Relaxed structures from a DFT study of La on Al's site in In3AlAs4 (P-43m)

They can include metastable forms and reference structures, such as a clean host or a free molecule. Learned potentials proposed many of the starting structures, and made any amorphous part.

A periodic cell (Al5As24In18La, charge +1, net moment 1 μB), relaxed in HSE06:
48
Lattice="-5.9727 -5.9727 5.9727 -5.9727 5.9727 5.9727 -5.9727 0 -11.9455" pbc="T T T"
As -7.383 1.346 -7.445
In -8.866 -2.813 -6.014
Al -5.916 0.018 -5.974
In -8.921 2.844 -5.972
As -7.353 -1.345 -4.51
As -10.569 1.427 -4.528
As -4.551 1.462 -4.542
As -10.129 -4.057 -4.07
In -5.985 -2.98 -2.981
In -9.005 0.012 -2.985
In -3.006 0.009 -3.007
In -12.048 2.953 -2.973
In -6.024 2.985 -2.999
In -12.064 -2.83 -2.841
As -4.534 -1.448 -1.462
As -13.462 1.39 -1.4
As -7.435 1.429 -1.45
As -10.56 4.497 -1.44
As -10.542 -1.34 -1.347
Al -5.985 -0.03 -0.078
In -8.987 -2.956 0.015
La -17.326 0.079 0.032
In -8.992 2.96 -0.012
Al -11.996 0.04 0.064
As -4.536 1.355 1.325
As -13.459 -1.434 1.417
As -7.426 -1.385 1.395
As -7.451 4.533 1.407
As -10.546 1.445 1.453
In -6.078 2.828 2.817
In -6.045 -2.96 2.94
In -3.005 -0.041 2.922
In -9 -0.017 2.979
In -14.859 -0.044 3.138
As -4.298 4.157 4.161
As -7.447 -4.511 4.482
As -10.57 -1.426 4.519
As -4.568 -1.429 4.495
As -7.442 1.408 4.524
As -13.349 1.471 4.613
In -9.006 -2.993 5.903
Al -5.96 0.014 5.922
Al -11.952 -0.019 5.997
In -8.989 2.963 5.96
As -7.378 -1.459 7.301
As -10.55 1.433 7.406
As -7.433 4.485 7.384
In -8.907 -0.009 8.821

A periodic cell (Al5As24In18La), relaxed in HSE06:
48
Lattice="-5.9727 -5.9727 5.9727 -5.9727 5.9727 5.9727 -5.9727 0 -11.9455" pbc="T T T"
As -7.364 1.377 -7.462
La -11.955 -5.89 -5.952
In -8.869 -2.894 -5.965
Al -5.934 0.007 -6.017
In -8.887 2.893 -5.989
As -4.571 1.468 -4.602
As -7.334 -1.364 -4.536
As -10.513 1.429 -4.543
As -10.262 -4.29 -4.292
In -3.064 -0.001 -3.075
In -5.973 -2.978 -2.981
In -14.871 -0.033 -3.019
In -8.962 0 -2.999
In -11.931 -2.891 -2.901
In -11.951 2.892 -2.908
As -7.405 1.445 -1.466
As -4.521 -1.444 -1.443
As -10.512 -1.348 -1.369
As -13.399 1.378 -1.364
As -10.498 4.515 -1.444
Al -5.966 0.013 -0.077
In -8.959 -2.953 -0.004
In -8.961 2.962 -0.004
Al -11.956 0.011 0.078
As -13.4 -1.447 1.441
As -7.409 -1.349 1.365
As -4.519 1.38 1.362
As -7.424 4.511 1.439
As -10.515 1.445 1.461
In -5.985 -2.891 2.894
In -5.966 2.898 2.906
In -11.947 -2.978 2.976
In -8.958 0.001 2.995
In -3.053 -0.036 3.019
In -14.853 0 3.072
As -7.64 -4.301 4.288
As -4.373 4.32 4.367
As -10.582 -1.368 4.533
As -7.404 1.429 4.537
As -4.578 -1.446 4.575
As -13.344 1.465 4.601
In -9.043 -2.902 5.952
Al -11.985 0.002 6.017
Al -5.976 0.007 5.974
In -9.039 2.887 5.977
As -7.374 -1.448 7.37
As -10.557 1.374 7.457
As -7.593 4.298 7.59

A periodic cell (Al5As24In18La, charge +2), relaxed in HSE06:
48
Lattice="-5.9727 -5.9727 5.9727 -5.9727 5.9727 5.9727 -5.9727 0 -11.9455" pbc="T T T"
As -10.542 -1.533 -7.37
As -7.478 1.371 -7.421
In -8.798 -2.958 -6.015
Al -5.983 -0.007 -6.033
In -9.013 2.977 -6.01
La -11.967 -5.187 -5.928
As -10.529 1.403 -4.569
As -4.605 1.447 -4.645
As -13.343 4.531 -4.571
As -7.339 -1.407 -4.504
As -10.034 -4.203 -4.053
In -3.138 -0.158 -3.169
In -14.914 -0.139 -2.982
In -8.973 0.001 -3.027
In -11.966 2.948 -3.026
In -5.982 2.951 -3.02
In -11.986 -2.936 -2.818
As -13.357 1.358 -1.468
As -7.41 1.412 -1.458
As -4.533 -1.469 -1.408
As -10.494 -1.359 -1.379
As -10.543 4.468 -1.421
In -8.955 -2.969 -0.003
Al -5.96 0.015 -0.05
In -8.957 2.93 -0.006
Al -11.953 0.017 0.063
As -13.388 -1.475 1.407
As -7.42 -1.377 1.393
As -7.384 4.465 1.42
As -10.507 1.423 1.459
As -4.559 1.375 1.465
In -5.92 -2.958 2.834
In -3.011 -0.138 2.968
In -8.944 0.001 3.018
In -11.937 2.952 3.019
In -5.95 2.965 3.032
In -14.793 -0.163 3.149
As -7.854 -4.242 4.065
As -10.584 -1.399 4.499
As -13.324 1.443 4.631
As -7.384 1.401 4.56
As -4.591 4.567 4.578
In -9.118 -2.958 5.982
Al -11.949 -0.015 6.026
Al -5.975 -0.046 5.975
In -8.918 2.962 5.991
As -7.375 -1.548 7.363
As -10.446 1.364 7.406

A periodic cell (Al5As24In18La, charge -2), relaxed in HSE06:
48
Lattice="-5.9727 -5.9727 5.9727 -5.9727 5.9727 5.9727 -5.9727 0 -11.9455" pbc="T T T"
As -7.362 1.333 -7.503
As -10.409 4.357 -7.455
Al -11.908 0.036 -5.975
Al -5.892 0.053 -6
In -8.805 2.914 -5.999
La -11.364 -5.307 -5.876
In -8.833 -2.733 -5.933
As -13.254 4.554 -4.586
As -7.249 -1.293 -4.483
As -10.514 1.481 -4.527
As -9.767 -3.883 -3.814
In -3.114 -0.055 -3.095
In -9.009 -0.026 -2.995
In -11.936 -2.862 -2.89
In -12.067 2.934 -2.895
In -6.1 -3.07 -2.849
As -4.569 -1.467 -1.425
As -7.41 1.416 -1.447
As -10.541 -1.32 -1.303
As -13.506 1.366 -1.334
As -10.546 4.414 -1.303
In -8.862 -3.007 -0.117
Al -5.96 0.016 -0.031
Al -11.964 0.063 0.123
In -8.901 2.953 0.063
As -10.488 -4.458 1.362
As -7.424 -1.374 1.388
As -4.53 1.407 1.405
As -13.319 -1.458 1.488
As -10.523 1.491 1.522
As -7.36 4.543 1.459
In -15.691 -0.634 2.36
In -6.081 -2.987 2.93
In -2.976 -0.116 2.894
In -11.908 -2.997 3.019
In -8.994 -0.017 3.01
In -5.967 2.924 2.981
As -7.633 -4.499 4.386
As -13.55 1.206 4.437
As -4.582 -1.442 4.506
As -10.579 -1.369 4.598
As -7.431 1.424 4.563
In -9.02 -2.953 5.928
Al -12.004 0.123 5.988
In -8.932 3.034 6.036
As -7.362 -1.449 7.344
As -10.496 1.437 7.446
In -8.957 -0.117 8.924

A periodic cell (Al5As24In18La, charge -3, net moment 1 μB), relaxed in HSE06:
48
Lattice="-5.9727 -5.9727 5.9727 -5.9727 5.9727 5.9727 -5.9727 0 -11.9455" pbc="T T T"
As -7.342 1.323 -7.489
As -10.411 4.324 -7.462
Al -5.876 0.048 -5.991
Al -11.899 0.06 -5.981
In -8.811 2.894 -6.005
La -11.274 -5.262 -5.95
In -8.857 -2.709 -5.923
As -13.208 4.567 -4.604
As -7.251 -1.292 -4.478
As -10.519 1.485 -4.506
As -9.756 -3.89 -3.798
In -3.084 -0.041 -3.088
In -9.015 -0.034 -2.982
In -11.948 -2.885 -2.926
In -12.107 2.915 -2.866
In -6.105 -3.068 -2.842
As -4.565 -1.459 -1.441
As -7.418 1.419 -1.439
As -10.558 -1.344 -1.31
As -13.556 1.346 -1.289
As -10.555 4.42 -1.308
In -8.863 -3.005 -0.116
Al -5.962 0.005 -0.034
Al -11.979 0.042 0.13
In -8.907 2.973 0.062
As -10.477 -4.462 1.371
As -7.407 -1.399 1.407
As -4.508 1.396 1.386
As -13.335 -1.474 1.501
As -10.526 1.493 1.518
As -7.348 4.542 1.46
In -15.742 -0.651 2.321
In -2.939 -0.11 2.878
In -11.902 -2.998 3.019
In -6.054 -3.02 2.968
In -8.994 -0.023 3.003
In -5.959 2.893 2.967
As -7.636 -4.495 4.425
As -13.562 1.203 4.431
As -4.576 -1.409 4.497
As -10.587 -1.362 4.598
As -7.437 1.417 4.559
In -9.014 -2.927 5.936
Al -12.013 0.134 5.975
In -8.921 3.057 6.036
As -7.373 -1.407 7.354
As -10.51 1.446 7.416
In -9 -0.09 8.932

A periodic cell (Al5As24In18La, charge -1, net moment 1 μB), relaxed in HSE06:
48
Lattice="-5.9727 -5.9727 5.9727 -5.9727 5.9727 5.9727 -5.9727 0 -11.9455" pbc="T T T"
As -7.377 1.363 -7.492
In -8.886 -2.792 -6.068
Al -5.909 0.057 -5.998
In -8.926 2.904 -6.043
La -11.372 -5.545 -5.612
As -7.338 -1.312 -4.578
As -10.533 1.437 -4.552
As -4.519 1.481 -4.579
As -9.801 -3.84 -3.867
In -6.101 -2.988 -2.959
In -9.006 -0.029 -3.002
In -3.042 -0.015 -3.021
In -12.044 2.952 -3.001
In -5.988 2.971 -2.991
In -11.993 -2.855 -2.905
As -4.586 -1.457 -1.456
As -7.44 1.42 -1.454
As -13.44 1.393 -1.396
As -10.578 4.437 -1.38
As -10.575 -1.32 -1.334
In -8.951 -2.961 -0.063
Al -5.981 0.004 -0.046
In -8.969 2.95 0.033
Al -11.981 0.07 0.101
As -13.4 -1.474 1.414
As -7.417 -1.4 1.392
As -4.537 1.408 1.362
As -7.417 4.512 1.45
As -10.549 1.471 1.511
In -6.065 -3.02 2.948
In -3.011 -0.065 2.902
In -5.988 2.901 2.938
In -8.995 -0.032 2.987
In -14.961 -0.168 3.06
As -4.479 4.392 4.429
As -7.463 -4.578 4.484
As -4.609 -1.414 4.467
As -7.442 1.414 4.532
As -10.562 -1.425 4.551
As -13.39 1.34 4.589
In -8.978 -3.01 5.881
Al -5.972 0.018 5.947
Al -11.946 -0.007 6.031
In -9 2.973 5.971
As -7.395 -1.453 7.32
As -10.514 1.407 7.434
As -7.418 4.502 7.36
In -8.941 -0.082 8.919

A periodic cell (Al5As24In18La, charge +1, net moment 1 μB), relaxed in DD-RSH-CAM:
48
Lattice="-5.9727 -5.9727 5.9727 -5.9727 5.9727 5.9727 -5.9727 0 -11.9455" pbc="T T T"
As -7.38 1.339 -7.443
In -8.866 -2.812 -6.014
Al -5.913 0.018 -5.974
In -8.92 2.84 -5.969
As -7.348 -1.34 -4.513
As -10.575 1.425 -4.528
As -4.552 1.461 -4.543
As -10.128 -4.052 -4.066
In -5.988 -2.98 -2.982
In -9.006 0.01 -2.985
In -3.005 0.009 -3.005
In -12.052 2.953 -2.973
In -6.026 2.986 -3.001
In -12.069 -2.829 -2.839
As -4.537 -1.446 -1.46
As -13.462 1.385 -1.396
As -7.433 1.427 -1.448
As -10.565 4.497 -1.439
As -10.547 -1.335 -1.342
Al -5.986 -0.031 -0.08
In -8.987 -2.956 0.013
La -17.319 0.081 0.034
In -8.992 2.96 -0.013
Al -11.996 0.041 0.067
As -4.538 1.351 1.321
As -13.459 -1.43 1.413
As -7.424 -1.382 1.392
As -7.45 4.537 1.403
As -10.548 1.443 1.452
In -6.083 2.825 2.814
In -6.047 -2.961 2.942
In -3.004 -0.041 2.921
In -9 -0.018 2.98
In -14.86 -0.045 3.139
As -4.296 4.151 4.155
As -7.44 -4.519 4.491
As -10.573 -1.424 4.522
As -4.571 -1.427 4.496
As -7.441 1.405 4.529
As -13.345 1.468 4.618
In -9.006 -2.993 5.903
Al -5.957 0.015 5.921
Al -11.95 -0.019 5.999
In -8.989 2.964 5.96
As -7.374 -1.457 7.295
As -10.554 1.433 7.405
As -7.425 4.494 7.374
In -8.905 -0.007 8.819

A periodic cell (Al5As24In18La), relaxed in DD-RSH-CAM:
48
Lattice="-5.9727 -5.9727 5.9727 -5.9727 5.9727 5.9727 -5.9727 0 -11.9455" pbc="T T T"
As -7.361 1.373 -7.461
La -11.955 -5.889 -5.952
In -8.867 -2.892 -5.967
Al -5.933 0.007 -6.018
In -8.886 2.892 -5.988
As -4.573 1.465 -4.606
As -7.33 -1.36 -4.539
As -10.516 1.426 -4.546
As -10.263 -4.29 -4.293
In -3.064 -0.003 -3.075
In -5.974 -2.978 -2.981
In -14.87 -0.032 -3.019
In -8.963 -0.001 -3
In -11.933 -2.89 -2.9
In -11.95 2.891 -2.907
As -7.403 1.442 -1.465
As -4.524 -1.442 -1.44
As -10.516 -1.344 -1.365
As -13.396 1.374 -1.359
As -10.5 4.517 -1.441
Al -5.967 0.014 -0.08
In -8.959 -2.952 -0.004
In -8.961 2.961 -0.004
Al -11.956 0.011 0.081
As -13.398 -1.446 1.438
As -7.406 -1.344 1.361
As -4.521 1.376 1.358
As -7.422 4.513 1.437
As -10.517 1.442 1.461
In -5.983 -2.889 2.893
In -5.967 2.897 2.905
In -11.946 -2.978 2.976
In -8.957 -0.001 2.996
In -3.054 -0.035 3.019
In -14.852 -0.002 3.073
As -7.638 -4.301 4.289
As -4.377 4.323 4.37
As -10.586 -1.364 4.536
As -7.401 1.426 4.54
As -4.582 -1.443 4.579
As -13.342 1.463 4.604
In -9.044 -2.901 5.954
Al -11.986 0.002 6.018
Al -5.977 0.008 5.974
In -9.04 2.885 5.975
As -7.371 -1.445 7.367
As -10.56 1.37 7.456
As -7.59 4.299 7.587

A periodic cell (Al5As24In18La, charge +2), relaxed in DD-RSH-CAM:
48
Lattice="-5.9727 -5.9727 5.9727 -5.9727 5.9727 5.9727 -5.9727 0 -11.9455" pbc="T T T"
As -10.547 -1.534 -7.365
As -7.482 1.366 -7.421
In -8.796 -2.96 -6.017
Al -5.986 -0.006 -6.035
In -9.016 2.98 -6.013
La -11.967 -5.17 -5.927
As -4.608 1.445 -4.65
As -10.532 1.402 -4.573
As -13.331 4.542 -4.583
As -7.335 -1.404 -4.506
As -10.026 -4.201 -4.044
In -3.143 -0.165 -3.174
In -14.914 -0.147 -2.982
In -8.974 0.001 -3.029
In -11.968 2.949 -3.029
In -5.982 2.95 -3.021
In -11.988 -2.936 -2.815
As -13.355 1.353 -1.469
As -7.408 1.409 -1.457
As -4.536 -1.468 -1.402
As -10.497 -1.354 -1.376
As -10.549 4.468 -1.418
In -8.954 -2.968 -0.003
Al -5.96 0.017 -0.049
In -8.957 2.929 -0.007
Al -11.954 0.018 0.063
As -13.385 -1.474 1.401
As -7.417 -1.373 1.39
As -7.378 4.465 1.417
As -10.509 1.421 1.457
As -4.561 1.371 1.467
In -5.917 -2.959 2.832
In -3.012 -0.145 2.967
In -8.943 0.001 3.019
In -11.938 2.951 3.02
In -5.947 2.967 3.036
In -14.79 -0.171 3.153
As -7.862 -4.242 4.056
As -10.589 -1.396 4.5
As -13.321 1.44 4.636
As -7.38 1.399 4.564
As -4.604 4.58 4.59
In -9.12 -2.959 5.982
Al -11.947 -0.014 6.028
Al -5.975 -0.047 5.975
In -8.915 2.963 5.992
As -7.37 -1.55 7.358
As -10.443 1.358 7.405

A periodic cell (Al5As24In18La, charge -2), relaxed in DD-RSH-CAM:
48
Lattice="-5.9727 -5.9727 5.9727 -5.9727 5.9727 5.9727 -5.9727 0 -11.9455" pbc="T T T"
As -7.364 1.325 -7.505
As -10.414 4.36 -7.445
Al -11.906 0.038 -5.975
Al -5.892 0.056 -6.002
In -8.799 2.915 -5.997
La -11.357 -5.289 -5.893
In -8.829 -2.729 -5.934
As -13.231 4.572 -4.602
As -7.24 -1.289 -4.484
As -10.518 1.485 -4.529
As -9.758 -3.885 -3.805
In -3.122 -0.059 -3.099
In -9.013 -0.03 -2.998
In -11.938 -2.864 -2.887
In -12.074 2.937 -2.893
In -6.11 -3.076 -2.844
As -4.575 -1.47 -1.422
As -7.409 1.41 -1.448
As -10.545 -1.317 -1.297
As -13.509 1.36 -1.331
As -10.548 4.413 -1.294
In -8.856 -3.01 -0.127
Al -5.959 0.017 -0.032
Al -11.964 0.067 0.126
In -8.895 2.951 0.066
As -10.489 -4.454 1.354
As -7.421 -1.373 1.383
As -4.533 1.405 1.404
As -13.315 -1.449 1.493
As -10.527 1.493 1.523
As -7.354 4.549 1.458
In -15.687 -0.634 2.371
In -6.086 -2.993 2.932
In -2.975 -0.126 2.886
In -11.905 -2.998 3.022
In -8.995 -0.018 3.01
In -5.97 2.924 2.983
As -7.639 -4.51 4.388
As -13.56 1.183 4.429
As -4.588 -1.443 4.507
As -10.584 -1.363 4.603
As -7.431 1.422 4.568
In -9.021 -2.953 5.927
Al -12.007 0.129 5.988
In -8.927 3.042 6.041
As -7.356 -1.449 7.338
As -10.496 1.436 7.443
In -8.959 -0.122 8.922

A periodic cell (Al5As24In18La, charge -3, net moment 1 μB), relaxed in DD-RSH-CAM:
48
Lattice="-5.9727 -5.9727 5.9727 -5.9727 5.9727 5.9727 -5.9727 0 -11.9455" pbc="T T T"
As -7.348 1.303 -7.494
As -10.418 4.316 -7.454
La -11.201 -5.211 -6.014
Al -11.896 0.055 -5.991
Al -5.867 0.06 -5.995
In -8.799 2.888 -6.003
In -8.823 -2.67 -5.903
As -13.149 4.597 -4.624
As -7.218 -1.264 -4.453
As -10.534 1.485 -4.517
As -9.737 -3.873 -3.781
In -3.091 -0.045 -3.091
In -9.035 -0.035 -2.983
In -5.937 2.972 -2.956
In -11.952 -2.897 -2.924
In -12.125 2.901 -2.855
In -6.106 -3.08 -2.825
As -4.564 -1.461 -1.43
As -7.418 1.406 -1.439
As -10.583 -1.333 -1.298
As -13.598 1.329 -1.272
As -10.561 4.427 -1.31
In -8.861 -2.998 -0.13
Al -5.958 0.008 -0.036
Al -11.998 0.053 0.139
In -8.896 2.979 0.055
As -10.474 -4.453 1.363
As -7.411 -1.384 1.399
As -4.511 1.384 1.391
As -13.352 -1.457 1.514
As -10.534 1.501 1.51
As -7.34 4.546 1.463
In -15.773 -0.634 2.315
In -2.938 -0.15 2.863
In -6.077 -3.026 2.952
In -9.009 -0.021 3.005
In -5.967 2.881 2.974
As -7.628 -4.515 4.436
As -13.571 1.179 4.433
As -4.586 -1.433 4.503
As -10.601 -1.362 4.607
As -7.445 1.411 4.573
In -9.018 -2.937 5.933
Al -12.01 0.136 5.982
In -8.898 3.08 6.057
As -7.358 -1.421 7.336
As -10.504 1.446 7.414
In -9.001 -0.125 8.911

A periodic cell (Al5As24In18La, charge -1, net moment 1 μB), relaxed in DD-RSH-CAM:
48
Lattice="-5.9727 -5.9727 5.9727 -5.9727 5.9727 5.9727 -5.9727 0 -11.9455" pbc="T T T"
As -7.374 1.355 -7.495
In -8.885 -2.79 -6.07
Al -5.905 0.061 -5.999
In -8.926 2.901 -6.046
La -11.371 -5.544 -5.622
As -7.332 -1.306 -4.583
As -10.535 1.437 -4.552
As -4.52 1.484 -4.581
As -9.789 -3.838 -3.858
In -6.109 -2.987 -2.958
In -9.008 -0.034 -3.002
In -3.045 -0.017 -3.02
In -12.051 2.952 -3.004
In -5.991 2.973 -2.992
In -11.994 -2.855 -2.905
As -4.592 -1.456 -1.454
As -7.439 1.416 -1.454
As -13.441 1.387 -1.392
As -10.585 4.437 -1.379
As -10.582 -1.316 -1.328
In -8.95 -2.958 -0.067
Al -5.981 0.005 -0.047
In -8.967 2.951 0.032
Al -11.983 0.074 0.105
As -13.402 -1.47 1.408
As -7.412 -1.397 1.388
As -4.539 1.406 1.36
As -7.415 4.516 1.448
As -10.552 1.473 1.512
In -6.069 -3.025 2.95
In -3.012 -0.07 2.899
In -5.992 2.899 2.938
In -8.994 -0.033 2.986
In -14.953 -0.171 3.071
As -4.484 4.394 4.432
As -7.459 -4.59 4.491
As -4.616 -1.414 4.469
As -7.441 1.411 4.536
As -10.566 -1.423 4.553
As -13.383 1.335 4.598
In -8.977 -3.012 5.878
Al -5.97 0.021 5.948
Al -11.941 -0.008 6.036
In -9 2.976 5.97
As -7.391 -1.452 7.313
As -7.41 4.512 7.346
As -10.513 1.405 7.435
In -8.94 -0.086 8.918
